Relaxed surfaces of TiVO4 (P-421m)

Miller indices refer to the conventional cell with roughly a = 4.6 Å, c = 5.9 Å. A slab's termination, or an adsorbate's site, needn't be the most stable one. Unless it was free, the lattice is the bulk crystal's, which may come from another functional.

A (110) slab with O2H added as an adsorbate (1 H, 50 O, 12 Ti and 12 V atoms, net moment 1 μB), relaxed in r2SCAN+U with the first 24 atoms held:
75
Lattice="6.4031 0 0 0 11.8536 0 0 0 23.7192" pbc="T T F"
O 4.799 8.217 5.922
O 4.799 5.087 6.014
O 4.799 2.304 6.135
O 4.797 10.979 6.091
V 4.798 3.762 7.005
V 4.798 9.445 6.983
O 0.363 0.676 7.112
O 2.83 0.677 7.11
O 0.373 6.683 7.131
O 2.821 6.683 7.132
O 0.371 9.596 7.147
O 2.822 9.595 7.147
Ti 4.798 0.603 7.199
O 0.339 3.751 7.197
O 2.856 3.753 7.198
Ti 4.797 6.632 7.428
V 1.597 2.221 7.453
Ti 1.596 5.175 7.509
V 1.596 8.14 7.533
Ti 1.597 11.113 7.477
O 4.798 8.234 8.421
O 4.8 5.192 8.533
O 4.798 11.228 8.639
O 4.798 2.227 8.652
O 1.6 8.17 9.245
O 1.597 2.178 9.299
O 1.592 5.222 9.291
O 1.6 11.129 9.311
V 4.798 2.262 10.353
V 1.601 3.643 10.521
O 3.523 6.724 10.527
O 6.07 6.713 10.515
Ti 4.808 11.121 10.484
O 3.533 3.744 10.574
O 6.064 3.736 10.597
Ti 1.595 6.669 10.619
O 6.06 9.649 10.581
O 3.546 9.655 10.606
Ti 1.598 0.623 10.665
O 3.531 0.797 10.675
O 6.071 0.812 10.669
Ti 4.796 5.176 10.668
V 1.603 9.639 10.687
V 4.805 8.194 10.823
O 1.634 2.263 11.945
O 1.599 5.202 11.888
O 1.569 8.083 11.903
O 1.572 11.175 12.001
O 4.828 8.123 12.534
O 4.777 5.272 12.561
O 4.85 11.116 12.615
O 4.769 2.346 12.695
V 1.655 2.188 13.632
Ti 4.83 0.725 13.665
Ti 1.588 5.186 13.694
V 1.594 8.118 13.726
O 2.913 9.614 13.813
O 0.355 0.919 13.884
O 2.831 0.881 13.971
O 0.37 3.628 14.01
O 2.767 3.615 14.043
Ti 4.792 6.519 13.966
O 0.347 9.609 14.011
O 0.344 6.557 14.08
O 2.812 6.595 14.083
V 4.731 9.658 14.123
Ti 1.557 11.037 14.084
V 4.859 3.528 14.151
O 4.772 8.229 15.034
O 4.77 5.026 15.08
O 4.729 11.045 15.087
O 4.808 2.277 15.192
O 1.192 11.644 15.838
O 2.15 10.611 16.114
H 3 11.087 16.222

A (110) slab with O2H added as an adsorbate (1 H, 50 O, 12 Ti and 12 V atoms, net moment 1 μB), relaxed in r2SCAN+U with the first 24 atoms held:
75
Lattice="6.4031 0 0 0 11.8536 0 0 0 23.7192" pbc="T T F"
O 4.799 8.217 5.922
O 4.799 5.087 6.014
O 4.799 2.304 6.135
O 4.797 10.979 6.091
V 4.798 3.762 7.005
V 4.798 9.445 6.983
O 0.363 0.676 7.112
O 2.83 0.677 7.11
O 0.373 6.683 7.131
O 2.821 6.683 7.132
O 0.371 9.596 7.147
O 2.822 9.595 7.147
Ti 4.798 0.603 7.199
O 0.339 3.751 7.197
O 2.856 3.753 7.198
Ti 4.797 6.632 7.428
V 1.597 2.221 7.453
Ti 1.596 5.175 7.509
V 1.596 8.14 7.533
Ti 1.597 11.113 7.477
O 4.798 8.234 8.421
O 4.8 5.192 8.533
O 4.798 11.228 8.639
O 4.798 2.227 8.652
O 1.594 8.173 9.237
O 1.594 2.167 9.294
O 1.593 5.239 9.29
O 1.605 11.137 9.314
V 4.795 2.275 10.353
V 1.593 3.664 10.534
O 3.523 6.734 10.514
O 6.069 6.721 10.521
O 6.114 9.632 10.547
Ti 4.781 11.149 10.497
O 3.532 3.731 10.576
O 6.055 3.733 10.597
Ti 1.588 6.667 10.623
O 3.487 9.638 10.565
Ti 1.582 0.692 10.651
O 3.536 0.776 10.668
O 6.057 0.788 10.655
Ti 4.786 5.175 10.703
V 1.576 9.704 10.707
V 4.793 8.18 10.796
O 1.607 2.234 11.926
O 1.604 5.219 11.871
O 1.598 8.161 11.855
O 1.568 11.112 11.904
O 4.752 5.29 12.549
O 4.818 8.157 12.486
O 4.85 11.085 12.592
O 4.774 2.326 12.715
V 1.593 2.21 13.634
Ti 4.795 0.695 13.686
Ti 1.578 5.177 13.696
V 1.602 8.15 13.704
O 2.925 9.64 13.825
O 0.337 0.802 13.944
O 2.836 0.777 13.994
O 0.356 3.674 14.01
O 2.811 3.672 14.036
Ti 4.794 6.518 14.003
O 0.33 6.573 14.017
O 0.383 9.606 14.03
O 2.794 6.63 14.078
V 4.72 9.662 14.109
V 4.781 3.514 14.171
Ti 1.558 11.106 14.244
O 4.783 8.216 15.011
O 4.78 5.044 15.093
O 4.75 11.022 15.101
O 4.793 2.272 15.215
O 1.202 11.585 16.019
O 2.222 10.582 16.187
H 3.058 11.082 16.301

A (110) slab with O2H added as an adsorbate (1 H, 50 O, 12 Ti and 12 V atoms, net moment 1 μB), relaxed in r2SCAN+U with the first 24 atoms held:
75
Lattice="6.4031 0 0 0 11.8536 0 0 0 23.7192" pbc="T T F"
O 4.799 8.217 5.922
O 4.799 5.087 6.014
O 4.799 2.304 6.135
O 4.797 10.979 6.091
V 4.798 3.762 7.005
V 4.798 9.445 6.983
O 0.363 0.676 7.112
O 2.83 0.677 7.11
O 0.373 6.683 7.131
O 2.821 6.683 7.132
O 0.371 9.596 7.147
O 2.822 9.595 7.147
Ti 4.798 0.603 7.199
O 0.339 3.751 7.197
O 2.856 3.753 7.198
Ti 4.797 6.632 7.428
V 1.597 2.221 7.453
Ti 1.596 5.175 7.509
V 1.596 8.14 7.533
Ti 1.597 11.113 7.477
O 4.798 8.234 8.421
O 4.8 5.192 8.533
O 4.798 11.228 8.639
O 4.798 2.227 8.652
O 1.603 8.171 9.239
O 1.599 2.17 9.291
O 1.591 5.255 9.29
O 1.605 11.12 9.312
V 4.797 2.288 10.351
V 1.598 3.659 10.512
O 3.549 6.786 10.525
O 6.044 6.779 10.512
Ti 4.807 11.185 10.496
O 6.057 0.781 10.641
O 3.539 3.748 10.576
O 6.056 3.744 10.593
Ti 1.611 6.687 10.636
O 3.552 9.555 10.587
O 6.059 9.553 10.559
Ti 1.598 0.64 10.692
O 3.547 0.768 10.656
Ti 4.799 5.181 10.701
V 1.614 9.653 10.668
V 4.821 8.227 10.814
O 1.613 2.231 11.914
O 1.603 5.226 11.86
O 1.577 8.109 11.884
O 1.578 11.149 11.94
O 4.774 5.305 12.542
O 4.836 8.148 12.485
O 4.846 11.083 12.589
O 4.779 2.328 12.704
V 1.598 2.212 13.622
Ti 4.797 0.695 13.69
Ti 1.591 5.179 13.691
V 1.607 8.14 13.73
O 2.938 9.627 13.819
O 0.331 0.812 13.92
O 2.843 0.791 13.994
O 0.36 3.675 14.003
O 2.821 3.676 14.022
Ti 4.807 6.506 14.03
O 0.345 6.567 14.049
O 0.373 9.611 14.011
O 2.814 6.613 14.08
V 4.734 9.666 14.114
V 4.794 3.507 14.158
Ti 1.561 11.102 14.188
O 4.791 8.212 15.01
O 4.792 5.03 15.101
O 4.752 11.026 15.104
O 4.801 2.269 15.204
O 1.189 11.599 15.961
O 2.181 10.574 16.16
H 3.024 11.059 16.281

A (110) slab with O2H added as an adsorbate (1 H, 50 O, 12 Ti and 12 V atoms, net moment 1 μB), relaxed in r2SCAN+U with the first 24 atoms held:
75
Lattice="6.4031 0 0 0 11.8536 0 0 0 23.7192" pbc="T T F"
O 4.799 8.217 5.922
O 4.799 5.087 6.014
O 4.799 2.304 6.135
O 4.797 10.979 6.091
V 4.798 3.762 7.005
V 4.798 9.445 6.983
O 0.363 0.676 7.112
O 2.83 0.677 7.11
O 0.373 6.683 7.131
O 2.821 6.683 7.132
O 0.371 9.596 7.147
O 2.822 9.595 7.147
Ti 4.798 0.603 7.199
O 0.339 3.751 7.197
O 2.856 3.753 7.198
Ti 4.797 6.632 7.428
V 1.597 2.221 7.453
Ti 1.596 5.175 7.509
V 1.596 8.14 7.533
Ti 1.597 11.113 7.477
O 4.798 8.234 8.421
O 4.8 5.192 8.533
O 4.798 11.228 8.639
O 4.798 2.227 8.652
O 1.6 8.168 9.246
O 1.597 2.171 9.3
O 1.597 5.212 9.297
O 1.6 11.147 9.3
V 4.798 2.251 10.352
V 1.601 3.632 10.542
O 3.512 6.73 10.538
O 6.087 6.722 10.523
Ti 4.8 11.107 10.486
O 3.539 3.733 10.597
O 6.059 3.727 10.607
Ti 1.597 6.62 10.578
O 3.542 9.634 10.579
O 6.057 9.637 10.558
Ti 1.594 0.636 10.676
O 3.535 0.789 10.681
O 6.062 0.797 10.677
Ti 4.801 5.163 10.691
V 1.599 9.685 10.696
V 4.806 8.197 10.83
O 1.617 2.229 11.949
O 1.599 5.203 11.891
O 1.572 8.099 11.926
O 1.582 11.127 11.967
O 4.837 8.141 12.537
O 4.802 5.305 12.553
O 4.817 11.052 12.625
O 4.775 2.328 12.752
V 1.591 2.199 13.646
V 1.616 8.122 13.637
Ti 4.801 0.661 13.689
Ti 1.599 5.155 13.705
O 0.327 0.789 13.93
O 2.881 9.525 13.863
O 2.84 0.762 14.029
O 0.366 3.676 14.032
Ti 4.814 6.5 13.994
O 0.38 9.546 14.006
O 2.823 3.684 14.053
O 0.39 6.637 14.07
O 2.82 6.643 14.06
V 4.786 9.602 14.133
V 4.791 3.491 14.192
Ti 1.588 11.091 14.188
O 4.803 5.048 15.096
O 4.795 8.205 15.069
O 4.759 10.966 15.108
O 4.801 2.265 15.247
O 1.15 11.553 15.953
O 2.205 10.598 16.17
H 3.007 11.137 16.332

A (110) slab with O2H added as an adsorbate (1 H, 50 O, 12 Ti and 12 V atoms, net moment 1 μB), relaxed in r2SCAN+U with the first 24 atoms held:
75
Lattice="6.4031 0 0 0 11.8536 0 0 0 23.7192" pbc="T T F"
O 4.799 8.217 5.922
O 4.799 5.087 6.014
O 4.799 2.304 6.135
O 4.797 10.979 6.091
V 4.798 3.762 7.005
V 4.798 9.445 6.983
O 0.363 0.676 7.112
O 2.83 0.677 7.11
O 0.373 6.683 7.131
O 2.821 6.683 7.132
O 0.371 9.596 7.147
O 2.822 9.595 7.147
Ti 4.798 0.603 7.199
O 0.339 3.751 7.197
O 2.856 3.753 7.198
Ti 4.797 6.632 7.428
V 1.597 2.221 7.453
Ti 1.596 5.175 7.509
V 1.596 8.14 7.533
Ti 1.597 11.113 7.477
O 4.798 8.234 8.421
O 4.8 5.192 8.533
O 4.798 11.228 8.639
O 4.798 2.227 8.652
O 1.599 8.166 9.24
O 1.599 2.18 9.297
O 1.601 5.244 9.29
O 1.598 11.11 9.312
V 4.799 2.286 10.348
V 1.6 3.67 10.533
O 3.558 6.779 10.503
O 6.047 6.78 10.497
Ti 4.797 11.188 10.504
Ti 1.596 0.667 10.645
O 3.536 0.789 10.627
O 6.059 0.79 10.622
O 3.542 3.748 10.596
O 6.059 3.744 10.588
O 3.555 9.561 10.58
O 6.044 9.561 10.575
Ti 4.804 5.18 10.688
Ti 1.599 6.7 10.658
V 1.597 9.624 10.67
V 4.801 8.216 10.794
O 1.595 2.223 11.939
O 1.594 5.228 11.872
O 1.601 8.078 11.899
O 1.588 11.171 11.917
O 4.821 5.309 12.541
O 4.811 8.103 12.457
O 4.8 11.187 12.565
O 4.803 2.322 12.73
V 1.593 2.221 13.649
Ti 4.809 0.723 13.748
Ti 1.603 5.206 13.704
O 0.24 9.675 13.741
O 2.922 9.654 13.668
V 1.597 8.204 13.823
O 0.372 3.683 14.028
O 2.829 3.687 14.018
Ti 4.8 6.522 14.001
Ti 1.622 11.08 13.953
O 0.364 0.785 14.059
O 2.827 0.787 14.05
O 0.372 6.634 14.082
O 2.854 6.575 14.068
V 4.82 9.695 14.078
V 4.8 3.529 14.179
O 4.753 8.254 14.993
O 4.81 5.049 15.1
O 4.774 11.007 15.091
O 4.796 2.297 15.235
O 1.724 8.98 15.845
O 1.695 10.422 15.774
H 2.592 8.832 16.26

A (110) slab with O2H added as an adsorbate (1 H, 50 O, 12 Ti and 12 V atoms, net moment 1 μB), relaxed in r2SCAN+U with the first 24 atoms held:
75
Lattice="6.4031 0 0 0 11.8536 0 0 0 23.7192" pbc="T T F"
O 4.799 8.217 5.922
O 4.799 5.087 6.014
O 4.799 2.304 6.135
O 4.797 10.979 6.091
V 4.798 3.762 7.005
V 4.798 9.445 6.983
O 0.363 0.676 7.112
O 2.83 0.677 7.11
O 0.373 6.683 7.131
O 2.821 6.683 7.132
O 0.371 9.596 7.147
O 2.822 9.595 7.147
Ti 4.798 0.603 7.199
O 0.339 3.751 7.197
O 2.856 3.753 7.198
Ti 4.797 6.632 7.428
V 1.597 2.221 7.453
Ti 1.596 5.175 7.509
V 1.596 8.14 7.533
Ti 1.597 11.113 7.477
O 4.798 8.234 8.421
O 4.8 5.192 8.533
O 4.798 11.228 8.639
O 4.798 2.227 8.652
O 1.598 8.164 9.243
O 1.599 2.23 9.309
O 1.6 5.189 9.304
O 1.599 11.136 9.298
V 4.793 2.239 10.354
V 1.586 3.689 10.514
O 3.53 6.689 10.494
O 6.069 6.689 10.487
Ti 4.8 11.114 10.504
Ti 1.595 0.653 10.65
O 3.53 0.823 10.629
O 6.064 0.824 10.624
O 3.47 3.727 10.59
O 6.132 3.724 10.585
O 3.541 9.658 10.582
O 6.059 9.66 10.578
Ti 4.791 5.234 10.706
Ti 1.592 6.717 10.678
V 1.599 9.633 10.669
V 4.801 8.199 10.777
O 1.594 2.263 11.91
O 1.592 5.214 11.869
O 1.599 8.072 11.912
O 1.587 11.194 11.933
O 4.813 5.276 12.54
O 4.813 8.076 12.462
O 4.802 11.212 12.58
O 4.801 2.346 12.7
V 1.594 2.248 13.632
Ti 4.805 0.774 13.728
Ti 1.596 5.222 13.702
O 2.921 9.681 13.672
V 1.6 8.226 13.832
O 0.248 9.698 13.757
O 0.369 0.822 14.05
O 2.824 0.827 14.041
O 0.374 3.702 14.022
O 2.821 3.705 14.016
Ti 4.796 6.595 13.98
Ti 1.617 11.105 13.961
O 0.366 6.643 14.081
O 2.85 6.593 14.068
V 4.814 9.736 14.065
V 4.797 3.585 14.166
O 4.744 8.278 14.987
O 4.808 5.085 15.08
O 4.769 11.032 15.088
O 4.796 2.339 15.209
O 1.705 10.451 15.784
O 1.741 9.01 15.854
H 2.62 8.864 16.245

A (110) slab with O2H added as an adsorbate (1 H, 50 O, 12 Ti and 12 V atoms, net moment 1 μB), relaxed in r2SCAN+U with the first 24 atoms held:
75
Lattice="6.4031 0 0 0 11.8536 0 0 0 23.7192" pbc="T T F"
O 4.799 8.217 5.922
O 4.799 5.087 6.014
O 4.799 2.304 6.135
O 4.797 10.979 6.091
V 4.798 3.762 7.005
V 4.798 9.445 6.983
O 0.363 0.676 7.112
O 2.83 0.677 7.11
O 0.373 6.683 7.131
O 2.821 6.683 7.132
O 0.371 9.596 7.147
O 2.822 9.595 7.147
Ti 4.798 0.603 7.199
O 0.339 3.751 7.197
O 2.856 3.753 7.198
Ti 4.797 6.632 7.428
V 1.597 2.221 7.453
Ti 1.596 5.175 7.509
V 1.596 8.14 7.533
Ti 1.597 11.113 7.477
O 4.798 8.234 8.421
O 4.8 5.192 8.533
O 4.798 11.228 8.639
O 4.798 2.227 8.652
O 1.598 2.244 9.134
O 1.599 8.163 9.235
O 1.599 5.2 9.282
O 1.598 11.131 9.287
V 4.798 2.268 10.357
V 1.599 3.695 10.545
O 3.528 6.703 10.5
O 6.075 6.704 10.496
Ti 4.797 11.118 10.525
O 3.509 0.824 10.615
O 6.087 0.825 10.611
O 3.531 3.734 10.593
O 6.069 3.731 10.589
O 3.54 9.658 10.583
O 6.059 9.66 10.58
Ti 1.595 0.61 10.716
Ti 4.803 5.193 10.727
Ti 1.601 6.696 10.686
V 1.598 9.612 10.656
V 4.802 8.186 10.796
O 1.595 2.241 11.91
O 1.596 5.217 11.892
O 1.601 8.079 11.91
O 1.588 11.174 11.945
O 4.812 8.09 12.486
O 4.813 5.281 12.573
O 4.8 11.217 12.576
O 4.8 2.334 12.719
V 1.592 2.238 13.637
Ti 4.805 0.769 13.741
Ti 1.602 5.219 13.719
O 2.914 9.682 13.694
V 1.594 8.22 13.829
O 0.253 9.702 13.771
O 0.375 3.692 14.028
O 2.821 3.695 14.024
Ti 4.798 6.578 13.99
Ti 1.619 11.09 14.017
O 0.37 0.811 14.064
O 2.82 0.814 14.058
O 0.367 6.644 14.097
O 2.85 6.594 14.086
V 4.814 9.72 14.081
V 4.801 3.579 14.183
O 4.75 8.281 15.01
O 4.809 5.075 15.103
O 4.77 11.024 15.096
O 4.798 2.33 15.225
O 1.7 10.431 15.826
O 1.731 8.988 15.875
H 2.61 8.835 16.265

A (110) slab with O2H added as an adsorbate (1 H, 50 O, 12 Ti and 12 V atoms, net moment 1 μB), relaxed in r2SCAN+U with the first 24 atoms held:
75
Lattice="6.4031 0 0 0 11.8536 0 0 0 23.7192" pbc="T T F"
O 4.799 8.217 5.922
O 4.799 5.087 6.014
O 4.799 2.304 6.135
O 4.797 10.979 6.091
V 4.798 3.762 7.005
V 4.798 9.445 6.983
O 0.363 0.676 7.112
O 2.83 0.677 7.11
O 0.373 6.683 7.131
O 2.821 6.683 7.132
O 0.371 9.596 7.147
O 2.822 9.595 7.147
Ti 4.798 0.603 7.199
O 0.339 3.751 7.197
O 2.856 3.753 7.198
Ti 4.797 6.632 7.428
V 1.597 2.221 7.453
Ti 1.596 5.175 7.509
V 1.596 8.14 7.533
Ti 1.597 11.113 7.477
O 4.798 8.234 8.421
O 4.8 5.192 8.533
O 4.798 11.228 8.639
O 4.798 2.227 8.652
O 1.598 8.164 9.248
O 1.597 2.18 9.303
O 1.597 5.211 9.298
O 1.599 11.139 9.3
V 4.798 2.258 10.349
O 3.513 6.714 10.513
O 6.085 6.711 10.511
Ti 4.801 11.119 10.494
Ti 1.597 0.665 10.63
V 1.595 3.644 10.562
O 3.536 3.729 10.608
O 6.058 3.729 10.61
Ti 1.596 6.631 10.603
O 3.54 9.646 10.577
O 6.06 9.645 10.57
O 3.527 0.807 10.662
O 6.071 0.809 10.655
Ti 4.796 5.168 10.689
V 1.599 9.65 10.686
V 4.801 8.191 10.798
O 1.596 5.205 11.906
O 1.594 8.074 11.945
O 1.59 11.139 11.941
O 1.594 2.224 11.978
O 4.81 8.099 12.492
O 4.79 5.302 12.558
O 4.817 11.158 12.595
O 4.799 2.321 12.785
V 1.595 2.209 13.676
Ti 1.589 5.174 13.72
V 1.599 8.159 13.705
O 2.913 9.591 13.689
Ti 4.806 0.685 13.753
O 0.294 9.576 13.765
Ti 4.796 6.521 13.976
Ti 1.612 11.081 13.96
O 0.368 0.758 14.079
O 2.832 0.761 14.066
O 0.367 3.687 14.057
O 2.818 3.687 14.059
O 0.372 6.653 14.073
O 2.807 6.65 14.089
V 4.801 9.633 14.076
V 4.792 3.513 14.215
O 4.756 8.238 15.032
O 4.795 5.07 15.1
O 4.785 10.955 15.084
O 4.796 2.298 15.283
O 1.687 8.966 15.839
O 1.683 10.402 15.762
H 2.565 8.805 16.228

A (110) slab with O2H added as an adsorbate (1 H, 50 O, 12 Ti and 12 V atoms, net moment 1 μB), relaxed in r2SCAN+U with the first 24 atoms held:
75
Lattice="6.4031 0 0 0 11.8536 0 0 0 23.7192" pbc="T T F"
O 4.799 8.217 5.922
O 4.799 5.087 6.014
O 4.799 2.304 6.135
O 4.797 10.979 6.091
V 4.798 3.762 7.005
V 4.798 9.445 6.983
O 0.363 0.676 7.112
O 2.83 0.677 7.11
O 0.373 6.683 7.131
O 2.821 6.683 7.132
O 0.371 9.596 7.147
O 2.822 9.595 7.147
Ti 4.798 0.603 7.199
O 0.339 3.751 7.197
O 2.856 3.753 7.198
Ti 4.797 6.632 7.428
V 1.597 2.221 7.453
Ti 1.596 5.175 7.509
V 1.596 8.14 7.533
Ti 1.597 11.113 7.477
O 4.798 8.234 8.421
O 4.8 5.192 8.533
O 4.798 11.228 8.639
O 4.798 2.227 8.652
O 1.599 8.178 9.24
O 1.597 2.178 9.294
O 1.6 5.231 9.288
O 1.595 11.13 9.312
V 4.798 2.279 10.351
O 3.529 6.713 10.499
O 6.073 6.715 10.492
Ti 4.804 11.16 10.504
Ti 1.599 0.713 10.609
O 3.53 0.792 10.634
O 6.065 0.79 10.636
V 1.598 3.676 10.55
O 3.538 3.734 10.593
O 6.062 3.731 10.587
Ti 1.599 6.682 10.644
O 3.479 9.636 10.56
O 6.116 9.639 10.559
Ti 4.803 5.178 10.694
V 1.604 9.675 10.71
V 4.803 8.17 10.767
O 1.594 2.223 11.943
O 1.593 5.223 11.883
O 1.595 8.135 11.865
O 1.595 11.129 11.888
O 4.81 8.102 12.447
O 4.822 5.284 12.553
O 4.787 11.18 12.564
O 4.798 2.32 12.722
Ti 4.798 0.735 13.729
V 1.59 2.215 13.653
Ti 1.604 5.199 13.707
O 0.242 9.685 13.741
O 2.906 9.65 13.675
V 1.591 8.199 13.804
O 0.361 0.775 14.046
O 2.819 0.779 14.044
O 0.372 3.681 14.03
O 2.824 3.685 14.023
Ti 4.795 6.543 13.973
Ti 1.608 11.067 13.979
O 0.376 6.647 14.069
O 2.852 6.578 14.057
V 4.813 9.698 14.062
V 4.801 3.549 14.178
O 4.748 8.258 14.985
O 4.812 5.063 15.092
O 4.764 11.001 15.082
O 4.795 2.303 15.222
O 1.727 8.97 15.842
O 1.69 10.412 15.793
H 2.61 8.82 16.222

A (110) slab (48 O, 12 Ti and 12 V atoms), relaxed in r2SCAN+U with the first 24 atoms held:
72
Lattice="6.4031 0 0 0 11.8536 0 0 0 23.7192" pbc="T T F"
O 4.799 8.217 5.922
O 4.799 5.087 6.014
O 4.799 2.304 6.135
O 4.797 10.979 6.091
V 4.798 3.762 7.005
V 4.798 9.445 6.983
O 0.363 0.676 7.112
O 2.83 0.677 7.11
O 0.373 6.683 7.131
O 2.821 6.683 7.132
O 0.371 9.596 7.147
O 2.822 9.595 7.147
Ti 4.798 0.603 7.199
O 0.339 3.751 7.197
O 2.856 3.753 7.198
Ti 4.797 6.632 7.428
V 1.597 2.221 7.453
Ti 1.596 5.175 7.509
V 1.596 8.14 7.533
Ti 1.597 11.113 7.477
O 4.798 8.234 8.421
O 4.8 5.192 8.533
O 4.798 11.228 8.639
O 4.798 2.227 8.652
O 1.596 8.154 9.242
O 1.597 2.188 9.306
O 1.596 5.226 9.3
O 1.597 11.143 9.302
V 4.798 2.268 10.352
O 3.524 6.726 10.545
O 6.072 6.726 10.546
Ti 4.798 11.114 10.494
Ti 1.596 0.742 10.565
V 1.597 3.685 10.586
O 3.539 3.73 10.612
O 6.057 3.729 10.613
V 1.597 9.613 10.631
O 3.539 9.657 10.606
O 6.057 9.657 10.605
O 3.525 0.798 10.672
O 6.072 0.798 10.671
Ti 4.798 5.187 10.723
Ti 1.596 6.67 10.652
V 4.798 8.194 10.866
O 1.597 5.216 11.914
O 1.597 8.115 11.912
O 1.596 11.152 11.917
O 1.597 2.226 11.975
O 4.797 5.3 12.579
O 4.797 8.152 12.566
O 4.801 11.118 12.686
O 4.798 2.306 12.794
V 1.597 2.213 13.683
Ti 1.597 5.186 13.739
Ti 1.595 11.103 13.707
Ti 4.798 0.706 13.789
V 1.597 8.148 13.765
Ti 4.798 6.532 14.02
O 0.34 9.677 14.021
O 2.857 9.681 14.017
O 0.373 0.756 14.086
O 2.821 0.756 14.085
O 0.371 3.669 14.069
O 2.822 3.669 14.069
O 0.362 6.602 14.104
O 2.829 6.605 14.107
V 4.799 3.519 14.232
V 4.796 9.69 14.213
O 4.797 5.052 15.127
O 4.799 8.233 15.082
O 4.799 11.014 15.204
O 4.8 2.291 15.294
